Relaxed structures: P21/c La2SiO5(100) on R-3m RbHoSe2(10-14)

3 cells of La2SiO5(100) on 4 of RbHoSe2(10-14), with [01-1] along [3-2-1-1]; the film is strained by +1.5% and −3.5% in the plane and +1.4% along its normal. The learned potential PET-MAD placed the film on the substrate, for up to three pairs of terminations. DFT then relaxed up to 6 Å on each side of the interface, with the rest of the substrate held and the rest of the film rigid, and the same atoms of each slab alone.

The interface (24 Ho, 72 La, 180 O, 24 Rb, 48 Se and 36 Si atoms), relaxed in r2SCAN+rVV10:
384
Lattice="4.1762 9.2543 0 -12.5285 9.2543 0 0 0 57.6" pbc="T T F"
Se 0.001 2.468 7.189
Rb -10.435 8.978 7.178
Rb -6.259 8.978 7.178
Rb -2.083 8.978 7.178
Rb 2.093 8.978 7.178
Se -8.351 11.723 7.189
Se -4.175 11.723 7.189
Se 0.001 11.723 7.189
Se -8.353 6.285 7.638
Se -4.177 6.285 7.638
Se 0 6.285 7.638
Se -8.353 15.54 7.638
Ho -2.09 4.283 7.676
Ho -10.442 13.538 7.676
Ho -6.266 13.538 7.676
Ho -2.09 13.538 7.676
Se -2.089 4.351 10.435
Se -10.441 13.605 10.435
Se -6.265 13.605 10.435
Se -2.089 13.605 10.435
Rb 0.001 1.654 10.505
Ho -8.354 6.362 10.522
Ho -4.178 6.362 10.522
Ho -0.002 6.362 10.522
Rb -8.352 10.908 10.505
Rb -4.176 10.908 10.505
Rb 0.001 10.908 10.505
Ho -8.354 15.617 10.522
Se -10.442 8.289 10.73
Se -6.266 8.289 10.73
Se -2.089 8.289 10.73
Se 2.087 8.289 10.73
Se -8.352 6.275 13.432
Se -4.176 6.275 13.432
Se 0 6.275 13.432
Se -8.352 15.529 13.432
Rb -2.088 3.6 13.652
Ho -10.441 8.228 13.652
Ho -6.264 8.228 13.652
Ho -2.088 8.228 13.652
Ho 2.088 8.228 13.652
Rb -10.441 12.855 13.652
Rb -6.264 12.855 13.652
Rb -2.088 12.855 13.652
Se 0 0.926 13.873
Se -8.352 10.18 13.873
Se -4.176 10.18 13.873
Se 0 10.18 13.873
Se -10.441 8.159 16.519
Se -6.264 8.159 16.519
Se -2.088 8.159 16.519
Se 2.088 8.16 16.519
Ho 0 0.858 16.739
Rb -4.176 5.485 16.739
Rb 0 5.485 16.739
Ho -8.352 10.112 16.739
Ho -4.176 10.112 16.739
Ho 0 10.112 16.739
Rb -8.352 14.739 16.739
Rb -4.176 14.739 16.739
Se -2.088 2.811 16.959
Se -10.441 12.065 16.959
Se -6.264 12.065 16.959
Se -2.088 12.065 16.959
Se -0.013 0.729 19.571
Se -0.059 10.002 19.634
Se -8.268 10.085 19.632
Se -4.195 10.146 19.599
Rb -6.176 7.376 19.724
Ho -2.158 2.643 19.79
Se -0.042 4.635 19.824
Rb 2.031 7.336 19.842
Ho -10.414 11.916 19.78
Ho -2.061 12.055 19.835
Rb -2.177 7.384 19.892
Ho -6.237 12.153 19.894
Rb -6.224 16.651 19.961
Se -4.128 4.626 20.059
Se -4.101 14.042 20.07
Se -8.418 13.927 20.159
Ho -0.104 4.569 22.475
Se -10.697 11.72 22.614
Se -2.024 2.583 22.666
Rb 3.984 8.932 22.832
Rb -4.199 9.563 22.758
Se -2.1 12.033 22.807
Se -5.875 6.763 22.921
Se -6.094 12.381 22.892
Rb -7.88 9.543 22.981
Ho -3.869 14.323 22.983
Ho -4.083 4.588 23.106
Ho -8.745 13.596 23.137
Se 1.879 6.349 23.193
Se -2.002 6.525 23.199
Rb 0.041 9.33 23.235
Se -6.015 16.137 23.392
O -8.822 12.994 25.18
O -4.176 4.614 25.252
O -3.509 14.2 25.312
La -3.973 7.563 25.723
O -4.777 9.83 25.699
La -0.626 1.854 25.841
O -0.639 8.377 25.766
O -7.577 10.014 25.763
O -1.626 3.887 25.904
La -0.062 6.131 25.92
La -9.763 8.916 25.908
O 1.311 10.344 25.9
La -3.168 11.802 25.867
La -6.379 14.18 25.883
O -10.546 11.04 25.956
O -6.139 7.194 26.15
Si -9.923 12.519 26.294
O -8.164 15.407 26.312
O 1.224 4.136 26.427
Si -3.036 4.494 26.4
Si -7.348 6.169 26.406
Si -6.163 10.421 26.415
O -8.299 18.041 26.383
Si -0.024 9.679 26.51
O -5.686 12.016 26.503
O -8.839 6.849 26.566
O 1.868 7.308 26.582
O -1.331 10.693 26.574
O -2.562 6.051 26.716
Si -9.074 16.64 26.785
O -9.314 12.523 27.844
O -3.563 3.993 27.88
O -7.055 5.679 27.935
O -6.285 10.1 28.045
O -0.543 1.956 28.148
O -3.477 8.164 28.087
O 0.226 9.416 28.141
O -3.116 11.941 28.143
O -9.91 8.903 28.196
O -6.147 14.24 28.215
O -0.212 5.873 28.278
O -8.996 16.54 28.447
La 0.749 3.837 28.929
La -2.064 9.911 28.947
La -2.409 6.117 29.114
La -9.033 6.794 29.085
La -5.244 12.221 29.08
La -12.113 9.24 29.154
La -2.68 2.005 29.265
La 1.237 7.461 29.253
La -5.468 8.162 29.29
La -8.534 10.505 29.266
La -1.599 13.497 29.287
La -8.26 14.359 29.266
O 2.094 5.331 30.138
O -4.583 6.105 30.115
O -7.646 8.441 30.137
O -0.702 11.498 30.144
O 2.451 9.299 30.191
O -7.342 12.286 30.175
O -1.448 4.117 30.269
O -1.26 7.944 30.287
O -4.229 10.26 30.273
O -10.921 11.074 30.262
O -4.026 14.049 30.296
O -6.95 16.469 30.304
O -2.309 2.216 31.76
Si -1.746 3.758 31.848
O 0.781 7.296 31.764
Si -0.739 7.904 31.842
O -5.093 8.386 31.76
Si -4.53 9.928 31.848
O -8.964 10.381 31.764
Si -10.483 10.988 31.842
O -2.003 13.466 31.764
Si -3.523 14.073 31.842
O -7.877 14.555 31.76
Si -7.314 16.097 31.848
O -3.045 4.527 32.467
O -7.416 6.307 32.454
O -0.456 9.392 32.454
O -5.829 10.697 32.467
O -10.2 12.477 32.454
O -8.613 16.866 32.467
La 2.243 5.625 32.645
La -4.798 6.196 32.643
La -7.502 8.709 32.645
La 2.162 9.281 32.643
La -0.542 11.794 32.645
La -7.582 12.366 32.643
O -0.512 4.051 32.828
O -1.766 7.152 32.818
O -11.51 10.237 32.818
O -3.296 10.22 32.828
O -4.55 13.322 32.818
O -6.08 16.39 32.828
O -4.886 4.485 34.449
O -6.141 7.585 34.436
O 2.074 7.57 34.449
O -7.671 10.655 34.449
O 0.819 10.67 34.436
O -8.926 13.754 34.436
La 0.848 2.93 34.62
La -1.861 5.443 34.623
La -1.936 9.1 34.62
La -4.645 11.612 34.623
La -4.72 15.269 34.62
La -7.43 17.782 34.623
O -0.825 0.943 34.799
O 0.759 5.33 34.812
O -3.609 7.112 34.799
O -8.985 8.415 34.812
O -2.025 11.5 34.812
O -6.393 13.282 34.799
Si -2.125 1.711 35.417
Si 1.044 6.819 35.422
Si -4.909 7.881 35.417
Si -8.7 9.903 35.422
Si -1.74 12.988 35.422
Si -7.693 14.05 35.417
O -1.568 3.254 35.506
O -0.475 7.427 35.5
O -4.352 9.424 35.506
O -10.219 10.512 35.5
O -3.259 13.597 35.5
O -7.136 15.593 35.506
O 1.499 6.819 36.997
O -5.217 7.521 36.987
O -8.245 9.904 36.997
O 1.743 10.606 36.987
O -1.285 12.989 36.997
O -8.001 13.69 36.987
O 0.962 3.187 37.089
O -2.123 5.516 37.098
O -1.823 9.357 37.089
O -4.907 11.686 37.098
O -4.607 15.527 37.089
O -7.691 17.855 37.098
La -1.238 3.483 37.981
La -0.88 7.347 37.982
La -4.022 9.653 37.981
La -10.624 10.432 37.982
La -3.664 13.517 37.982
La -6.806 15.822 37.981
La -4.241 5.548 38.201
La -7.385 7.854 38.199
La 2.719 8.633 38.201
La -0.425 10.939 38.199
La -7.025 11.718 38.201
La -10.169 14.023 38.199
O -3.357 3.515 39.084
O -6.442 5.843 39.091
O 0.519 8.928 39.091
O -6.141 9.685 39.084
O -9.226 12.012 39.091
O -8.925 15.854 39.084
O -0.263 1.511 39.194
O -0.02 5.298 39.183
O -3.048 7.681 39.194
O -9.764 8.383 39.183
O -2.804 11.467 39.183
O -5.832 13.85 39.194
O 1.957 4.69 40.68
O -3.917 5.78 40.676
O -7.788 7.775 40.68
O 3.044 8.864 40.676
O -0.827 10.86 40.68
O -6.701 11.949 40.676
Si -0.57 1.152 40.764
Si 0.437 5.297 40.758
Si -3.354 7.321 40.764
Si -9.307 8.382 40.758
Si -2.347 11.467 40.758
Si -6.138 13.491 40.764
O -1.868 1.921 41.383
O 0.72 6.786 41.37
O -4.653 8.09 41.383
O -9.024 9.871 41.37
O -2.064 12.955 41.37
O -7.437 14.26 41.383
La -3.622 3.59 41.559
La -6.326 6.103 41.561
La 0.635 9.188 41.561
La -6.406 9.759 41.559
La -9.11 12.273 41.561
La -9.19 15.929 41.559
O -0.59 4.546 41.734
O -2.12 7.614 41.744
O -11.865 10.698 41.744
O -3.374 10.715 41.734
O -4.904 13.783 41.744
O -6.158 16.885 41.734
O -4.965 4.979 43.352
O -6.495 8.048 43.365
O 1.995 8.063 43.352
O -7.75 11.148 43.352
O 0.466 11.133 43.365
O -9.279 14.218 43.365
La -0.685 2.837 43.539
La -0.76 6.493 43.536
La -3.469 9.006 43.539
La -10.504 9.578 43.536
La -3.544 12.663 43.536
La -6.253 15.176 43.539
O -2.433 4.506 43.715
O -7.809 5.809 43.728
O -0.849 8.893 43.728
O -5.217 10.675 43.715
O -10.593 11.978 43.728
O -8.001 16.845 43.715
Si -3.733 5.275 44.333
Si -7.524 7.297 44.338
Si 3.227 8.359 44.333
Si -0.564 10.382 44.338
Si -6.517 11.444 44.333
Si -10.308 13.466 44.338
O -0.392 0.648 44.422
O 0.701 4.821 44.416
O -3.176 6.818 44.422
O -9.043 7.906 44.416
O -2.083 10.991 44.416
O -5.96 12.987 44.422
O -4.049 4.902 45.891
O -7.035 7.286 45.895
O 2.911 7.986 45.891
O -0.075 10.371 45.895
O -6.834 11.071 45.891
O -9.819 13.456 45.895
O -0.979 2.911 46.007
O -0.62 6.76 45.999
O -3.764 9.08 46.007
O -10.364 9.845 45.999
O -3.404 12.93 45.999
O -6.548 15.25 46.007
La 0.002 0.898 46.883
La 0.244 4.708 46.886
La -2.782 7.067 46.883
La -9.5 7.793 46.886
La -2.54 10.878 46.886
La -5.566 13.237 46.883
La -6.208 5.255 47.143
La 0.753 8.34 47.143
La -8.992 11.425 47.143
La -3.072 2.947 47.151
La -5.857 9.116 47.151
La -8.641 15.286 47.151
O 1.674 6.225 48.043
O -4.869 7.02 48.036
O -1.505 8.995 48.047
O -8.071 9.309 48.043
O 2.091 10.105 48.036
O -11.249 12.08 48.047
O -1.111 12.394 48.043
O -7.654 13.19 48.036
O -4.289 15.164 48.047
O -2.056 5.061 48.061
O -4.841 11.23 48.061
O -7.625 17.4 48.061
O -2.538 3.096 49.606
O -6.681 4.965 49.603
O 0.279 8.05 49.603
O -5.322 9.266 49.606
O -9.466 11.134 49.603
O -8.106 15.435 49.606
Si -2.139 4.698 49.696
Si -1.184 8.816 49.683
Si -4.923 10.868 49.696
Si -10.928 11.901 49.683
Si -3.968 14.986 49.683
Si -7.707 17.037 49.696
O 0.33 1.844 50.247
O -2.454 8.013 50.247
O -5.238 14.183 50.247
O -0.696 5.101 50.269
La 1.411 6.179 50.317
La -4.664 7.183 50.31
O -10.441 8.186 50.269
La -8.333 9.263 50.317
La 2.296 10.267 50.31
O -3.48 11.27 50.269
La -1.373 12.348 50.317
La -7.448 13.352 50.31
O -3.512 5.24 50.405
O -7.649 7.116 50.398
O 3.448 8.325 50.405
O -0.689 10.201 50.398
O -6.297 11.409 50.405
O -10.433 13.286 50.398

The strained slab of P21/c La2SiO5(100) alone (72 La, 180 O and 36 Si atoms), relaxed in r2SCAN+rVV10:
288
Lattice="4.1762 9.2543 0 -12.5285 9.2543 0 0 0 38.4" pbc="T T F"
O -1.971 3.818 6.85
O -4.755 9.987 6.85
O -7.539 16.157 6.85
O -0.624 8.108 6.856
O -10.368 11.192 6.856
O -3.408 14.277 6.856
La -0.813 1.868 6.998
O -4.787 3.936 6.991
La 0.061 5.95 6.993
O 2.173 7.021 6.991
O -5.808 7.202 7.012
La -3.597 8.038 6.998
La -9.684 9.035 6.993
O -7.572 10.106 6.991
O 1.152 10.286 7.012
La -2.723 12.12 6.993
O -8.592 13.371 7.012
La -6.381 14.207 6.998
Si -3.347 4.34 7.576
Si -7.075 6.399 7.587
Si -0.114 9.483 7.587
Si -6.131 10.51 7.576
Si -9.859 12.568 7.587
Si -8.916 16.679 7.576
O 1.194 4.066 7.676
O -2.935 5.944 7.673
O -8.551 7.151 7.676
O 4.025 9.029 7.673
O -1.591 10.236 7.676
O -5.719 12.114 7.673
O -3.426 3.971 9.21
O -6.752 6.209 9.222
O 0.208 9.294 9.222
O -6.21 10.14 9.21
O -9.536 12.379 9.222
O -8.994 16.31 9.21
O -0.602 2.012 9.269
O -0.191 5.89 9.264
O -3.386 8.182 9.269
O -9.936 8.975 9.264
O -2.976 12.06 9.264
O -6.17 14.352 9.269
La 0.733 3.78 10.142
La -2.408 6.087 10.133
La -9.011 6.864 10.142
La -12.152 9.172 10.133
La -2.051 9.949 10.142
La -5.192 12.257 10.133
La -5.725 4.331 10.405
La 1.235 7.416 10.405
La -5.479 8.142 10.407
La -8.509 10.501 10.405
La 1.482 11.227 10.407
La -8.263 14.312 10.407
O 2.096 5.359 11.28
O -4.492 6.131 11.272
O -7.649 8.444 11.28
O 2.468 9.216 11.272
O -0.688 11.529 11.28
O -7.276 12.3 11.272
O -1.431 4.135 11.392
O -1.228 7.921 11.388
O -4.215 10.304 11.392
O -10.972 11.006 11.388
O -4.012 14.09 11.388
O -6.999 16.474 11.392
O -2.308 2.222 12.87
O 0.781 7.302 12.873
O -5.092 8.391 12.87
O -8.963 10.386 12.873
O -2.003 13.471 12.873
O -7.876 14.561 12.87
Si -1.745 3.763 12.957
Si -0.738 7.909 12.952
Si -4.529 9.933 12.957
Si -10.482 10.994 12.952
Si -3.522 14.079 12.952
Si -7.313 16.102 12.957
O -3.044 4.532 13.577
O -7.415 6.313 13.563
O -0.455 9.397 13.563
O -5.828 10.702 13.577
O -10.199 12.482 13.563
O -8.612 16.871 13.577
La 2.243 5.63 13.755
La -4.798 6.201 13.753
La -7.501 8.715 13.755
La 2.163 9.286 13.753
La -0.541 11.8 13.755
La -7.582 12.371 13.753
O -0.511 4.056 13.937
O -1.765 7.157 13.927
O -11.509 10.242 13.927
O -3.296 10.225 13.937
O -4.549 13.327 13.927
O -6.08 16.395 13.937
O -6.141 7.59 15.545
O 0.82 10.675 15.545
O -8.925 13.76 15.545
O -4.886 4.49 15.558
O 2.075 7.575 15.558
O -7.67 10.66 15.558
La 0.849 2.935 15.729
La -1.861 5.448 15.732
La -1.935 9.105 15.729
La -4.645 11.618 15.732
La -4.719 15.275 15.729
La -7.429 17.787 15.732
O -0.824 0.948 15.909
O 0.76 5.335 15.921
O -3.608 7.117 15.909
O -8.984 8.42 15.921
O -2.024 11.505 15.921
O -6.392 13.287 15.909
Si -2.124 1.717 16.526
Si 1.045 6.824 16.531
Si -4.908 7.886 16.526
Si -8.699 9.909 16.531
Si -1.739 12.993 16.531
Si -7.692 14.056 16.526
O -1.567 3.26 16.616
O -0.474 7.433 16.609
O -4.351 9.429 16.616
O -10.219 10.517 16.609
O -3.258 13.602 16.609
O -7.135 15.599 16.616
O 1.5 6.825 18.107
O -5.217 7.526 18.097
O -8.245 9.909 18.107
O 1.744 10.611 18.097
O -1.284 12.994 18.107
O -8.001 13.696 18.097
O 0.962 3.193 18.198
O -2.122 5.521 18.208
O -1.822 9.362 18.198
O -4.906 11.691 18.208
O -4.606 15.532 18.198
O -7.69 17.861 18.208
La -1.237 3.488 19.091
La -0.879 7.353 19.091
La -4.022 9.658 19.091
La -10.624 10.437 19.091
La -3.663 13.522 19.091
La -6.806 15.828 19.091
La -4.24 5.554 19.311
La -7.384 7.859 19.308
La 2.72 8.638 19.311
La -0.424 10.944 19.308
La -7.024 11.723 19.311
La -10.168 14.029 19.308
O -3.356 3.521 20.193
O -6.441 5.848 20.2
O 0.519 8.933 20.2
O -6.14 9.69 20.193
O -9.225 12.018 20.2
O -8.924 15.86 20.193
O -0.263 1.516 20.303
O -0.019 5.303 20.293
O -3.047 7.686 20.303
O -9.763 8.388 20.293
O -2.803 11.473 20.293
O -5.831 13.855 20.303
O 1.958 4.695 21.789
O -3.916 5.785 21.786
O -7.787 7.78 21.789
O 3.044 8.87 21.786
O -0.827 10.865 21.789
O -6.7 11.954 21.786
Si -0.569 1.157 21.873
Si 0.438 5.303 21.868
Si -3.353 7.327 21.873
Si -9.306 8.387 21.868
Si -2.346 11.472 21.868
Si -6.137 13.496 21.873
O -1.868 1.926 22.493
O 0.721 6.791 22.479
O -4.652 8.096 22.493
O -9.023 9.876 22.479
O -2.063 12.961 22.479
O -7.436 14.265 22.493
La -3.621 3.595 22.669
La -6.325 6.108 22.671
La 0.635 9.193 22.671
La -6.406 9.765 22.669
La -9.109 12.278 22.671
La -9.19 15.934 22.669
O -0.589 4.551 22.843
O -10.333 7.636 22.843
O -3.373 10.721 22.843
O -2.119 7.619 22.853
O -11.864 10.704 22.853
O -4.904 13.789 22.853
O -4.965 4.984 24.461
O -6.494 8.054 24.474
O 1.996 8.069 24.461
O 0.467 11.138 24.474
O -7.749 11.153 24.461
O -9.278 14.223 24.474
La -0.684 2.842 24.648
La -0.759 6.499 24.645
La -3.469 9.011 24.648
La -10.503 9.584 24.645
La -3.543 12.668 24.645
La -6.253 15.181 24.648
O -2.432 4.511 24.825
O -7.808 5.814 24.837
O -0.848 8.899 24.837
O -5.216 10.681 24.825
O -10.592 11.983 24.837
O -8 16.85 24.825
Si -3.732 5.28 25.442
Si -7.523 7.302 25.447
Si 3.228 8.365 25.442
Si -0.563 10.387 25.447
Si -6.516 11.449 25.442
Si -10.307 13.472 25.447
O -0.391 0.653 25.532
O 0.702 4.826 25.525
O -3.175 6.823 25.532
O -9.043 7.911 25.525
O -2.082 10.996 25.525
O -5.959 12.992 25.532
O -4.049 4.907 27
O -7.034 7.292 27.004
O 2.912 7.992 27
O -0.074 10.376 27.004
O -6.833 11.076 27
O -9.818 13.461 27.004
O -0.979 2.916 27.117
O -0.619 6.765 27.108
O -3.763 9.086 27.117
O -10.363 9.85 27.108
O -3.403 12.935 27.108
O -6.547 15.255 27.117
La 0.003 0.903 27.993
La 0.245 4.713 27.995
La -2.781 7.073 27.993
La -9.499 7.798 27.995
La -2.539 10.883 27.995
La -5.565 13.242 27.993
La -3.072 2.952 28.26
La -6.207 5.261 28.253
La 0.753 8.345 28.253
La -5.856 9.121 28.26
La -8.991 11.43 28.253
La -8.64 15.291 28.26
O -4.869 7.026 29.145
O 2.092 10.111 29.145
O -7.653 13.195 29.145
O -2.056 5.066 29.171
O 1.674 6.23 29.152
O -1.504 9 29.157
O -8.07 9.315 29.152
O -4.84 11.236 29.171
O -11.249 12.085 29.157
O -1.11 12.4 29.152
O -4.288 15.17 29.157
O -7.624 17.405 29.171
O -2.537 3.101 30.715
O -6.681 4.97 30.712
O 0.28 8.055 30.712
O -5.321 9.271 30.715
O -9.465 11.14 30.712
O -8.105 15.44 30.715
Si -2.138 4.704 30.806
Si -1.183 8.822 30.792
Si -4.923 10.873 30.806
Si -10.928 11.906 30.792
Si -3.967 14.991 30.792
Si -7.707 17.043 30.806
O 0.331 1.849 31.356
O -0.695 5.106 31.379
La 1.412 6.184 31.426
La -4.663 7.188 31.419
O -2.453 8.018 31.356
O -10.44 8.191 31.379
La -8.333 9.269 31.426
La 2.297 10.273 31.419
O -3.479 11.276 31.379
La -1.372 12.353 31.426
La -7.447 13.357 31.419
O -5.237 14.188 31.356
O -3.512 5.245 31.514
O -7.648 7.121 31.507
O 3.449 8.33 31.514
O -0.688 10.206 31.507
O -6.296 11.415 31.514
O -10.432 13.291 31.507
